Relaxed structures from a DFT study of these cases:
- the reaction Hf(OiPr)2* + iPrOH(g) → Hf(OiPr)3* + H* (on O) at a top Hf atom (originally bonded to 6 O) on bare monoclinic HfO2(-111)
- a top Hf atom (originally bonded to 6 O) carrying 2 OiPr (the surface has 2 H on its O atoms) on bare monoclinic HfO2(-111)
- a top Hf atom (originally bonded to 6 O) carrying 3 OiPr (the surface has 3 H on its O atoms) on bare monoclinic HfO2(-111)

They can include metastable forms and reference structures, such as a clean host or a free molecule. Learned potentials proposed many of the starting structures, and made any amorphous part.

A slab (C9H24Hf36O75), relaxed in r2SCAN+rVV10 with the first 36 atoms held:
144
Lattice="11.8704 0 0 -4.9449 11.0328 0 0 0 27.5" pbc="T T F"
O 7.925 3.174 6
O 2.319 6.852 6
O -3.286 10.529 6
O 10.59 0.415 6.448
O 4.985 4.093 6.448
O -0.62 7.771 6.448
O 4.385 0.5 6.553
O -1.22 4.177 6.553
O 5.045 7.855 6.553
O 8.164 0.628 6.949
Hf 9.442 2.306 6.904
O 2.559 4.306 6.949
Hf 3.837 5.984 6.904
O -3.046 7.983 6.949
Hf -1.768 9.662 6.904
O 1.771 1.988 7.136
O 8.036 5.665 7.136
O 2.431 9.343 7.136
Hf 3.791 2.556 7.16
Hf -1.815 6.234 7.16
Hf 4.451 9.911 7.16
Hf 6.25 0.095 7.445
Hf 0.579 0.316 7.425
Hf 0.645 3.773 7.445
Hf 6.844 3.994 7.425
Hf 6.91 7.45 7.445
Hf 1.239 7.671 7.425
O 5.826 2.099 7.943
O 0.221 5.776 7.943
O 6.486 9.454 7.943
O -0.571 2.208 8.154
O 5.695 5.886 8.154
O 0.089 9.564 8.154
O 8.513 3.061 8.492
O 2.908 6.738 8.492
O -2.697 10.416 8.492
O 3.734 2.897 9.133
O -1.857 6.573 9.127
O 4.388 10.265 9.137
O 6.646 0.169 9.497
O 1.034 3.858 9.496
O 7.291 7.539 9.496
O 0.235 0.275 9.719
O 6.488 3.942 9.745
O 0.887 7.617 9.735
Hf 5.517 2.016 10.044
Hf 6.126 9.393 10.03
Hf -0.134 5.69 10.052
O 4.221 0.439 10.193
Hf -0.288 2.237 10.249
O -1.396 4.096 10.198
O 4.874 7.777 10.2
Hf 5.981 5.921 10.274
Hf 0.385 9.599 10.268
Hf 8.525 3.513 10.521
Hf 2.924 7.216 10.481
Hf -2.662 10.909 10.488
O 9.661 1.673 10.605
O 4.034 5.353 10.579
O -1.558 9.037 10.579
Hf 2.769 3.756 10.739
Hf -2.83 7.451 10.71
Hf 8.367 0.091 10.808
O 8.042 5.532 11.018
O 1.757 1.852 11.073
O 2.419 9.191 11.064
O -3.979 9.308 11.244
O 7.219 1.893 11.29
O 1.611 5.588 11.292
O 4.512 2.9 11.64
O 5.157 10.195 11.645
O -1.102 6.527 11.67
O -0.191 2.726 12.277
O 6.03 6.357 12.309
O 0.392 10.086 12.274
O 8.656 3.632 12.61
O 3.262 7.229 12.586
O -2.356 10.95 12.616
H -1.044 2.777 12.743
O -3.206 7.385 12.762
O 2.43 3.7 12.874
O 3.067 11.026 12.919
Hf 7.8 5.41 13.248
Hf 1.415 1.771 13.346
Hf 2.049 5.703 13.334
Hf 2.044 9.155 13.339
Hf -3.596 9.36 13.287
Hf 7.662 2.071 13.512
O 0.883 7.466 13.516
O 0.257 0.087 13.568
Hf 4.488 3.213 13.6
Hf -1.188 6.949 13.648
O 5.678 1.484 13.743
Hf 5.135 10.49 13.661
O 9.734 1.522 13.795
O 6.44 3.863 13.781
Hf 5.002 7.162 13.797
O 6.389 8.747 13.832
Hf -0.529 10.861 13.844
O -1.755 8.951 14.212
O 0.255 5.3 14.277
O 3.89 5.344 14.263
O 3.904 8.931 14.328
O 3.264 1.695 14.355
O -2.448 5.628 14.405
H 0.049 4.378 14.528
O 0.952 9.948 14.778
O 0.326 2.514 14.887
O 6.563 6.301 14.918
H 6.358 5.545 15.476
Hf 10.441 2.019 15.627
O 8.217 2.281 15.584
O 10.438 0.005 15.833
H 5.584 1.617 16.306
H 6.138 3.985 16.435
H 5.856 9.124 16.435
H -3.88 10.401 16.44
H 6.768 0.373 16.69
C 7.527 2.398 16.846
H 7.79 4.546 16.824
H -1.762 5.486 16.918
C 5.891 10.126 16.875
C 6.42 1.369 16.964
C 7.018 3.811 17.063
O 10.51 2.923 17.342
H -0.056 5.252 17.316
C -4.557 10.44 17.297
H 8.275 2.188 17.619
H 0.446 0.412 17.729
C -1.067 5.262 17.731
H 3.888 10.012 17.652
H 6.048 1.347 17.991
H -4.206 9.723 18.041
C 4.896 10.22 18.014
H 6.711 3.949 18.102
C -1.383 3.907 18.345
H 9.861 0.191 18.449
H -1.131 6.055 18.48
H 9.474 3.938 18.776
H 5.141 9.501 18.798
H 0.612 3.483 19.025
C -0.398 3.526 19.439
H -0.644 2.547 19.853
H -0.413 4.258 20.248

A slab (C9H24Hf36O75), relaxed in r2SCAN+rVV10 with the first 36 atoms held:
144
Lattice="11.8704 0 0 -4.9449 11.0328 0 0 0 27.5" pbc="T T F"
O 7.925 3.174 6
O 2.319 6.852 6
O -3.286 10.529 6
O 10.59 0.415 6.448
O 4.985 4.093 6.448
O -0.62 7.771 6.448
O 4.385 0.5 6.553
O -1.22 4.177 6.553
O 5.045 7.855 6.553
O 8.164 0.628 6.949
Hf 9.442 2.306 6.904
O 2.559 4.306 6.949
Hf 3.837 5.984 6.904
O -3.046 7.983 6.949
Hf -1.768 9.662 6.904
O 1.771 1.988 7.136
O 8.036 5.665 7.136
O 2.431 9.343 7.136
Hf 3.791 2.556 7.16
Hf -1.815 6.234 7.16
Hf 4.451 9.911 7.16
Hf 6.25 0.095 7.445
Hf 0.579 0.316 7.425
Hf 0.645 3.773 7.445
Hf 6.844 3.994 7.425
Hf 6.91 7.45 7.445
Hf 1.239 7.671 7.425
O 5.826 2.099 7.943
O 0.221 5.776 7.943
O 6.486 9.454 7.943
O -0.571 2.208 8.154
O 5.695 5.886 8.154
O 0.089 9.564 8.154
O 8.513 3.061 8.492
O 2.908 6.738 8.492
O -2.697 10.416 8.492
O 3.732 2.9 9.133
O -1.855 6.577 9.125
O 4.39 10.264 9.139
O 6.647 0.171 9.499
O 1.037 3.859 9.496
O 7.291 7.541 9.496
O 0.236 0.277 9.717
O 6.485 3.943 9.746
O 0.887 7.618 9.735
Hf 5.513 2.02 10.045
Hf 6.126 9.393 10.031
Hf -0.132 5.69 10.05
O 4.219 0.439 10.182
Hf -0.289 2.238 10.247
O -1.396 4.097 10.182
O 4.874 7.777 10.192
Hf 5.979 5.922 10.276
Hf 0.386 9.601 10.268
Hf 8.529 3.514 10.518
Hf 2.926 7.219 10.482
Hf -2.663 10.914 10.487
O 9.664 1.669 10.605
O 4.037 5.351 10.59
O -1.557 9.039 10.584
Hf 2.769 3.755 10.742
Hf -2.829 7.456 10.704
Hf 8.37 0.09 10.807
O 8.039 5.531 11.013
O 1.746 1.853 11.081
O 2.418 9.192 11.061
O -3.982 9.313 11.241
O 7.224 1.9 11.283
O 1.613 5.593 11.291
O 4.488 2.874 11.643
O -1.104 6.523 11.666
O 5.163 10.188 11.66
O -0.187 2.768 12.266
O 6.038 6.389 12.311
O 0.395 10.103 12.271
O 8.727 3.633 12.604
O 3.273 7.237 12.585
O -2.352 10.954 12.611
H -1.04 2.914 12.707
O -3.201 7.396 12.752
O 2.43 3.711 12.88
O 3.063 11.029 12.91
Hf 7.816 5.399 13.224
Hf 1.406 1.789 13.349
Hf 2.055 5.715 13.329
Hf 2.047 9.166 13.338
Hf -3.589 9.37 13.28
Hf 7.662 2.08 13.48
O 0.885 7.478 13.503
O 0.259 0.096 13.565
Hf 4.491 3.227 13.606
O 6.437 3.872 13.599
Hf -1.184 6.964 13.639
Hf 5.145 10.501 13.674
O 5.681 1.494 13.774
O 9.716 1.507 13.811
Hf 5.017 7.157 13.812
Hf -0.528 10.878 13.843
O 6.412 8.757 13.907
O 3.902 5.354 14.249
O -1.76 8.958 14.216
O 0.257 5.316 14.278
O 3.914 8.932 14.317
O 3.249 1.697 14.353
O -2.453 5.665 14.416
H 0.054 4.392 14.526
O 0.951 9.957 14.777
O 0.298 2.542 14.878
O 6.6 6.227 14.904
O 8.17 2.382 15.534
H 7.157 6.759 15.479
Hf 10.404 2.083 15.624
O 10.507 0.068 15.877
H 5.367 2.55 16.066
H 6.195 4.148 16.11
H 7.055 9.734 16.15
H 6.696 0.434 16.592
C 6.081 3.185 16.607
H 4.819 8.764 16.74
C 7.412 2.467 16.763
H -1.981 5.651 16.849
C 6.34 10.288 16.775
H 0.497 4.97 17.022
H 0.835 0.83 17.204
C 7.235 1.061 17.309
O 10.458 3.11 17.269
H 8.206 0.596 17.496
H 8.029 3.048 17.453
C 5.428 9.298 17.47
H 5.653 3.355 17.598
C 0.185 0.133 17.742
C -2.083 5.333 17.89
C 0.315 4.578 18.026
H 6.015 8.579 18.046
H 8.747 5.043 18.051
H 6.68 1.08 18.25
H 0.97 3.718 18.18
C -1.144 4.166 18.161
H 4.752 9.817 18.154
H 11.369 0.71 18.368
H -4.134 10.553 18.392
H -1.855 6.172 18.55
H 0.571 5.349 18.756
H -1.318 3.793 19.181

A slab (C9H24Hf36O75), relaxed in r2SCAN+rVV10 with the first 36 atoms held:
144
Lattice="11.8704 0 0 -4.9449 11.0328 0 0 0 27.5" pbc="T T F"
O 7.925 3.174 6
O 2.319 6.852 6
O -3.286 10.529 6
O 10.59 0.415 6.448
O 4.985 4.093 6.448
O -0.62 7.771 6.448
O 4.385 0.5 6.553
O -1.22 4.177 6.553
O 5.045 7.855 6.553
O 8.164 0.628 6.949
Hf 9.442 2.306 6.904
O 2.559 4.306 6.949
Hf 3.837 5.984 6.904
O -3.046 7.983 6.949
Hf -1.768 9.662 6.904
O 1.771 1.988 7.136
O 8.036 5.665 7.136
O 2.431 9.343 7.136
Hf 3.791 2.556 7.16
Hf -1.815 6.234 7.16
Hf 4.451 9.911 7.16
Hf 6.25 0.095 7.445
Hf 0.579 0.316 7.425
Hf 0.645 3.773 7.445
Hf 6.844 3.994 7.425
Hf 6.91 7.45 7.445
Hf 1.239 7.671 7.425
O 5.826 2.099 7.943
O 0.221 5.776 7.943
O 6.486 9.454 7.943
O -0.571 2.208 8.154
O 5.695 5.886 8.154
O 0.089 9.564 8.154
O 8.513 3.061 8.492
O 2.908 6.738 8.492
O -2.697 10.416 8.492
O 3.733 2.898 9.133
O -1.855 6.574 9.126
O 4.389 10.266 9.138
O 6.646 0.169 9.498
O 1.036 3.858 9.496
O 7.291 7.539 9.496
O 0.235 0.276 9.718
O 6.488 3.943 9.746
O 0.888 7.617 9.735
Hf 5.515 2.017 10.044
Hf 6.125 9.393 10.031
Hf -0.133 5.689 10.052
O 4.22 0.439 10.19
Hf -0.289 2.237 10.247
O -1.397 4.096 10.193
O 4.874 7.779 10.198
Hf 5.982 5.921 10.274
Hf 0.386 9.599 10.268
Hf 8.525 3.512 10.522
Hf 2.925 7.217 10.48
Hf -2.663 10.91 10.486
O 9.661 1.672 10.606
O 4.035 5.353 10.582
O -1.557 9.037 10.579
Hf 2.77 3.756 10.741
Hf -2.829 7.451 10.707
Hf 8.367 0.092 10.809
O 8.045 5.531 11.017
O 1.75 1.853 11.077
O 2.42 9.192 11.064
O -3.978 9.309 11.241
O 7.218 1.894 11.288
O 1.613 5.589 11.293
O 4.506 2.892 11.644
O -1.1 6.528 11.668
O 5.16 10.198 11.653
O -0.19 2.746 12.272
O 6.037 6.368 12.304
O 0.394 10.09 12.272
O 8.674 3.629 12.611
O 3.265 7.233 12.586
O -2.355 10.95 12.61
H -1.041 2.858 12.727
O -3.202 7.387 12.759
O 2.432 3.703 12.878
O 3.067 11.028 12.918
Hf 7.81 5.408 13.242
Hf 1.409 1.778 13.346
Hf 2.053 5.706 13.334
Hf 2.044 9.159 13.341
Hf -3.591 9.362 13.282
Hf 7.658 2.071 13.51
O 0.886 7.469 13.515
O 0.262 0.087 13.572
Hf 4.487 3.215 13.605
Hf -1.185 6.951 13.645
O 6.439 3.869 13.734
Hf 5.14 10.494 13.668
O 5.675 1.483 13.757
O 9.724 1.516 13.816
Hf 5.007 7.166 13.792
O 6.393 8.744 13.827
Hf -0.536 10.862 13.84
O -1.755 8.955 14.21
O 0.258 5.3 14.27
O 3.897 5.345 14.26
O 3.907 8.938 14.328
O 3.253 1.691 14.355
O -2.44 5.63 14.4
H 0.055 4.378 14.527
O 0.946 9.95 14.777
O 0.316 2.527 14.882
O 6.557 6.282 14.918
H 6.293 5.498 15.411
Hf 10.433 2.033 15.629
O 8.166 2.275 15.577
O 10.524 0.021 15.863
H 5.404 2.405 16.106
H 6.695 9.364 16.144
H 6.201 3.974 16.424
H 6.7 0.233 16.522
H 1.234 0.32 16.499
C 7.44 2.242 16.823
C 6.095 2.944 16.761
H -0.546 5.5 16.812
C 6.339 10.204 16.752
C 7.279 0.797 17.258
O 10.43 3.065 17.271
C -4.345 10.973 17.303
H 8.252 0.316 17.354
H 4.552 9.19 17.397
H 8.06 2.773 17.551
H 5.651 2.962 17.758
C 5.429 9.668 17.837
H 0.258 0.793 17.9
H 9.263 4.634 17.856
C -0.545 5.201 17.861
H -3.741 10.331 17.946
C -1.639 4.176 18.112
H 0.432 4.769 18.095
H 6.774 0.741 18.226
H 5.963 8.931 18.442
H -0.693 6.089 18.479
H 5.097 10.475 18.495
C 10.194 3.709 19.557
H 9.408 2.965 19.701
H -0.719 3.253 19.824
H -1.862 4.546 20.234

A slab (C9H24Hf36O75), relaxed in r2SCAN+rVV10 with the first 36 atoms held:
144
Lattice="11.8704 0 0 -4.9449 11.0328 0 0 0 27.5" pbc="T T F"
O 7.925 3.174 6
O 2.319 6.852 6
O -3.286 10.529 6
O 10.59 0.415 6.448
O 4.985 4.093 6.448
O -0.62 7.771 6.448
O 4.385 0.5 6.553
O -1.22 4.177 6.553
O 5.045 7.855 6.553
O 8.164 0.628 6.949
Hf 9.442 2.306 6.904
O 2.559 4.306 6.949
Hf 3.837 5.984 6.904
O -3.046 7.983 6.949
Hf -1.768 9.662 6.904
O 1.771 1.988 7.136
O 8.036 5.665 7.136
O 2.431 9.343 7.136
Hf 3.791 2.556 7.16
Hf -1.815 6.234 7.16
Hf 4.451 9.911 7.16
Hf 6.25 0.095 7.445
Hf 0.579 0.316 7.425
Hf 0.645 3.773 7.445
Hf 6.844 3.994 7.425
Hf 6.91 7.45 7.445
Hf 1.239 7.671 7.425
O 5.826 2.099 7.943
O 0.221 5.776 7.943
O 6.486 9.454 7.943
O -0.571 2.208 8.154
O 5.695 5.886 8.154
O 0.089 9.564 8.154
O 8.513 3.061 8.492
O 2.908 6.738 8.492
O -2.697 10.416 8.492
O 3.736 2.887 9.139
O -1.861 6.574 9.126
O 4.387 10.247 9.133
O 6.643 0.178 9.499
O 1.036 3.858 9.495
O 7.288 7.536 9.503
O 0.232 0.277 9.714
O 6.493 3.938 9.745
O 0.88 7.613 9.733
Hf 5.507 2.017 10.042
Hf 6.124 9.394 10.048
Hf -0.134 5.697 10.05
O 4.214 0.444 10.195
Hf -0.292 2.237 10.247
O -1.394 4.098 10.188
O 4.878 7.772 10.229
Hf 5.983 5.917 10.279
Hf 0.381 9.6 10.267
Hf 8.536 3.527 10.507
Hf 2.921 7.205 10.483
Hf -2.671 10.91 10.489
O 9.65 1.676 10.601
O 4.031 5.344 10.556
O -1.561 9.042 10.579
Hf 2.77 3.758 10.744
Hf -2.834 7.457 10.717
Hf 8.387 0.067 10.787
O 8.049 5.527 11.025
O 1.739 1.856 11.07
O 2.409 9.179 11.053
O -3.983 9.321 11.246
O 7.223 1.894 11.308
O 1.606 5.581 11.294
O 4.537 2.908 11.66
O -1.112 6.532 11.664
O 5.165 10.221 11.652
O -0.223 2.726 12.277
O 6.017 6.28 12.322
O 0.385 10.109 12.267
O 8.711 3.607 12.6
O 3.262 7.197 12.58
O -2.39 10.96 12.621
H -1.026 3 12.746
O -3.227 7.405 12.758
O 2.438 3.698 12.862
O 3.075 11.011 12.865
Hf 1.414 1.786 13.334
Hf 7.817 5.392 13.265
Hf 2.043 5.686 13.344
Hf 2.022 9.146 13.328
Hf -3.635 9.381 13.3
Hf 7.668 2.034 13.394
O 0.88 7.465 13.489
O 0.208 0.123 13.616
Hf 4.513 3.214 13.627
Hf -1.196 6.975 13.64
Hf 5.069 10.497 13.74
O 5.708 1.48 13.794
Hf 5 7.148 13.79
O 6.343 8.733 13.758
O 6.521 3.811 13.864
Hf -0.54 10.86 13.851
O -1.764 8.973 14.196
O 9.452 1.438 14.284
O 3.281 1.703 14.337
O 0.234 5.314 14.265
O 3.892 5.314 14.268
O 3.863 8.91 14.31
O -2.45 5.668 14.394
H 0.006 4.401 14.538
O 0.394 2.589 14.842
O 0.943 9.943 14.767
O 6.566 6.294 14.909
H 6.406 5.576 15.531
Hf 10.832 1.782 15.933
O 5.542 10.725 15.861
H 7.702 8.998 15.963
H 5.324 8.765 16.371
O 9.478 3.019 16.597
H 8.419 5.424 16.632
C 5.81 9.659 16.784
H 2.318 2.874 16.855
C 7.301 9.403 16.897
H 7.225 4.239 17.226
H -4.047 10.325 17.155
H 1.167 4.123 17.341
C 8.141 4.789 17.473
O 0.02 1.723 17.569
C 1.81 3.322 17.713
H 7.508 8.656 17.667
C 9.254 3.794 17.758
H -1.699 4.356 17.993
H 4.104 10.181 17.987
C 5.167 9.976 18.122
H 2.457 0.702 18.184
H 7.94 5.416 18.346
C 0.989 2.262 18.436
H 2.557 3.757 18.382
H 5.644 10.849 18.572
H 8.018 2.313 18.71
H 5.272 9.13 18.804
C 8.922 2.885 18.931
C 1.874 1.157 18.99
H 9.74 2.186 19.112
H 0.459 2.737 19.277
H 1.272 0.38 19.464
H 2.571 1.555 19.73
H 8.752 3.465 19.841

A slab (C9H24Hf36O75), relaxed in r2SCAN+rVV10 with the first 36 atoms held:
144
Lattice="11.8704 0 0 -4.9449 11.0328 0 0 0 27.5" pbc="T T F"
O 7.925 3.174 6
O 2.319 6.852 6
O -3.286 10.529 6
O 10.59 0.415 6.448
O 4.985 4.093 6.448
O -0.62 7.771 6.448
O 4.385 0.5 6.553
O -1.22 4.177 6.553
O 5.045 7.855 6.553
O 8.164 0.628 6.949
Hf 9.442 2.306 6.904
O 2.559 4.306 6.949
Hf 3.837 5.984 6.904
O -3.046 7.983 6.949
Hf -1.768 9.662 6.904
O 1.771 1.988 7.136
O 8.036 5.665 7.136
O 2.431 9.343 7.136
Hf 3.791 2.556 7.16
Hf -1.815 6.234 7.16
Hf 4.451 9.911 7.16
Hf 6.25 0.095 7.445
Hf 0.579 0.316 7.425
Hf 0.645 3.773 7.445
Hf 6.844 3.994 7.425
Hf 6.91 7.45 7.445
Hf 1.239 7.671 7.425
O 5.826 2.099 7.943
O 0.221 5.776 7.943
O 6.486 9.454 7.943
O -0.571 2.208 8.154
O 5.695 5.886 8.154
O 0.089 9.564 8.154
O 8.513 3.061 8.492
O 2.908 6.738 8.492
O -2.697 10.416 8.492
O 3.727 2.913 9.123
O -1.87 6.571 9.119
O 4.4 10.278 9.124
O 6.64 0.181 9.493
O 1.036 3.851 9.496
O 7.293 7.533 9.497
O 0.23 0.281 9.711
O 6.49 3.955 9.742
O 0.883 7.626 9.73
Hf 5.504 2.034 10.026
Hf -0.102 5.709 10.032
Hf 6.134 9.377 10.019
O 4.21 0.432 10.144
O -1.371 4.096 10.208
O 4.863 7.783 10.168
Hf -0.297 2.246 10.254
Hf 5.965 5.94 10.313
Hf 0.379 9.611 10.262
Hf 8.54 3.524 10.52
Hf 2.914 7.207 10.497
Hf -2.664 10.904 10.478
O 9.687 1.676 10.635
O 4.044 5.348 10.59
O -1.557 9.04 10.59
Hf -2.835 7.456 10.708
Hf 8.362 0.1 10.758
Hf 2.762 3.791 10.752
O 2.431 9.203 11.032
O 1.701 1.847 11.081
O 8.025 5.516 11.051
O -3.985 9.301 11.248
O 7.254 1.933 11.251
O 1.607 5.596 11.295
O 4.424 2.791 11.595
O -1.128 6.54 11.599
O 5.169 10.211 11.615
O 6.027 6.51 12.331
O 0.454 10.174 12.251
O -0.215 2.89 12.452
H 0.108 3.812 12.487
O 8.901 3.622 12.65
O 3.262 7.258 12.574
O -2.326 10.947 12.591
O 8.053 0.045 12.84
O -3.188 7.39 12.781
O 2.404 3.689 12.87
O 6.431 3.847 13.182
Hf 7.713 5.405 13.203
Hf 1.545 1.731 13.271
Hf 2.107 9.154 13.285
Hf -3.596 9.354 13.301
O 0.262 0.141 13.438
Hf 7.693 2.06 13.437
O 0.842 7.514 13.381
Hf 4.523 3.219 13.53
Hf 2.037 5.742 13.504
Hf -1.127 6.942 13.55
Hf 5.188 10.595 13.568
O 5.777 1.504 13.897
O 0.076 5.146 13.893
Hf 4.894 7.168 13.909
Hf -0.47 10.841 13.857
O 4.116 5.169 13.968
O 6.434 8.827 14.015
O 9.73 1.492 14.115
O -1.723 8.979 14.195
O 3.314 1.634 14.303
O -2.396 5.516 14.269
O 3.963 9.079 14.255
Hf -1.457 3.565 14.409
O 1.018 9.904 14.758
O 0.492 2.47 14.937
O 6.588 6.217 14.884
O 8.193 3.227 15.123
O 2.852 6.778 15.183
H 7.112 6.78 15.464
H 2.392 7.507 15.615
H 1.818 0.258 15.987
H 7.387 0.782 16.086
H 5.652 2.64 16.13
H 0.061 0.117 16.231
H -0.828 6.134 16.201
C 0.802 2.159 16.314
O -1.275 4.138 16.291
H 6.163 4.344 16.326
H 2.946 2.485 16.413
H 1.975 3.967 16.445
C 0.958 0.661 16.534
C 7.775 2.901 16.454
H 8.558 5.728 16.594
H 9.03 1.148 16.665
C 6.325 3.32 16.666
C 7.978 1.421 16.756
C 2.026 2.931 16.787
H -0.054 2.5 16.897
C -1.213 5.386 16.928
H 8.414 3.476 17.127
C -2.585 5.86 17.394
H 1.131 0.465 17.594
H 6.061 3.255 17.725
H 0.781 5.149 17.746
H -2.545 6.914 17.681
H 7.65 1.201 17.775
H 2.064 2.941 17.879
C -0.232 5.35 18.09
H 8.955 5.286 18.263
H -0.232 6.306 18.618
H -0.524 4.567 18.794

A slab (C9H24Hf36O75), relaxed in r2SCAN+rVV10 with the first 36 atoms held:
144
Lattice="11.8704 0 0 -4.9449 11.0328 0 0 0 27.5" pbc="T T F"
O 7.925 3.174 6
O 2.319 6.852 6
O -3.286 10.529 6
O 10.59 0.415 6.448
O 4.985 4.093 6.448
O -0.62 7.771 6.448
O 4.385 0.5 6.553
O -1.22 4.177 6.553
O 5.045 7.855 6.553
O 8.164 0.628 6.949
Hf 9.442 2.306 6.904
O 2.559 4.306 6.949
Hf 3.837 5.984 6.904
O -3.046 7.983 6.949
Hf -1.768 9.662 6.904
O 1.771 1.988 7.136
O 8.036 5.665 7.136
O 2.431 9.343 7.136
Hf 3.791 2.556 7.16
Hf -1.815 6.234 7.16
Hf 4.451 9.911 7.16
Hf 6.25 0.095 7.445
Hf 0.579 0.316 7.425
Hf 0.645 3.773 7.445
Hf 6.844 3.994 7.425
Hf 6.91 7.45 7.445
Hf 1.239 7.671 7.425
O 5.826 2.099 7.943
O 0.221 5.776 7.943
O 6.486 9.454 7.943
O -0.571 2.208 8.154
O 5.695 5.886 8.154
O 0.089 9.564 8.154
O 8.513 3.061 8.492
O 2.908 6.738 8.492
O -2.697 10.416 8.492
O 3.731 2.926 9.12
O -1.861 6.569 9.127
O 4.398 10.264 9.123
O 6.639 0.176 9.487
O 1.034 3.866 9.513
O 7.309 7.532 9.497
O 0.236 0.293 9.749
O 6.493 3.957 9.742
O 0.886 7.626 9.721
Hf 5.497 2.029 10.019
Hf -0.091 5.703 10.042
Hf 6.149 9.387 10.012
O 4.208 0.432 10.131
O -1.383 4.106 10.218
O 4.88 7.784 10.158
Hf 5.974 5.942 10.312
Hf 0.377 9.607 10.256
Hf -0.299 2.288 10.373
Hf 8.534 3.505 10.493
Hf 2.927 7.22 10.48
Hf -2.668 10.91 10.474
O 9.659 1.668 10.596
O 4.058 5.354 10.598
O -1.558 9.039 10.596
Hf 8.36 0.098 10.74
Hf 2.762 3.796 10.746
Hf -2.824 7.448 10.713
O 2.422 9.201 11.029
O 1.749 1.862 11.074
O 8.05 5.504 11.056
O 7.231 1.919 11.25
O 1.641 5.624 11.301
O -3.983 9.291 11.256
O 4.433 2.792 11.591
O -1.089 6.556 11.616
O 5.169 10.205 11.609
O 0.448 10.197 12.243
O 6.067 6.503 12.327
O -0.241 2.779 12.459
O 8.895 3.541 12.612
O 3.342 7.292 12.558
O -2.339 10.945 12.587
O 8.045 0.035 12.823
O -3.167 7.392 12.798
O 2.438 3.722 12.876
Hf 1.478 1.764 13.232
O 6.448 3.833 13.19
Hf 7.746 5.38 13.181
O 0.882 7.512 13.308
Hf 2.105 9.173 13.275
Hf -3.588 9.362 13.293
Hf 7.657 2.03 13.417
Hf 2.197 5.764 13.445
O 0.272 0.11 13.502
Hf 4.517 3.211 13.519
Hf -1.102 7.018 13.55
Hf 5.195 10.568 13.553
Hf -0.49 10.863 13.843
O 5.757 1.504 13.912
Hf 4.956 7.196 13.913
O 4.18 5.181 13.953
O 6.438 8.802 14.006
O 9.705 1.442 14.114
O -2.256 5.429 14.068
Hf -1.443 3.407 14.184
O 0.293 5.277 14.202
O -1.71 8.978 14.195
O 3.291 1.652 14.287
O 3.967 9.094 14.267
O 0.999 9.905 14.744
O 0.454 2.46 14.931
O 6.661 6.211 14.875
O 8.255 3.211 15.085
H 0.117 4.919 15.113
O 2.961 6.801 15.165
H 7.18 6.786 15.446
H 2.517 7.548 15.581
H 7.373 0.724 15.942
H 1.78 0.267 16.002
H -1.126 6.327 16.017
O -1.085 4.262 16.094
H 0.021 0.08 16.192
H 5.755 2.682 16.202
C 0.714 2.138 16.315
H 2.839 2.531 16.414
C 7.901 2.804 16.416
C 0.895 0.643 16.527
H 9.043 0.954 16.513
H 6.366 4.336 16.456
H 8.444 5.439 16.534
C 8.014 1.296 16.627
H 1.822 3.976 16.559
C 6.493 3.291 16.738
C -1.282 5.487 16.743
C 1.91 2.923 16.829
H -0.168 2.46 16.872
H 8.612 3.285 17.09
C 9.184 5.689 17.291
H 0.775 5.693 17.412
H 1.038 0.445 17.592
H 7.679 1.049 17.637
H -2.817 6.73 17.6
H 6.285 3.181 17.805
C -0.233 5.68 17.832
H 1.96 2.862 17.919
H 9.013 5.059 18.167
H -0.393 6.622 18.36
H -0.294 4.86 18.551
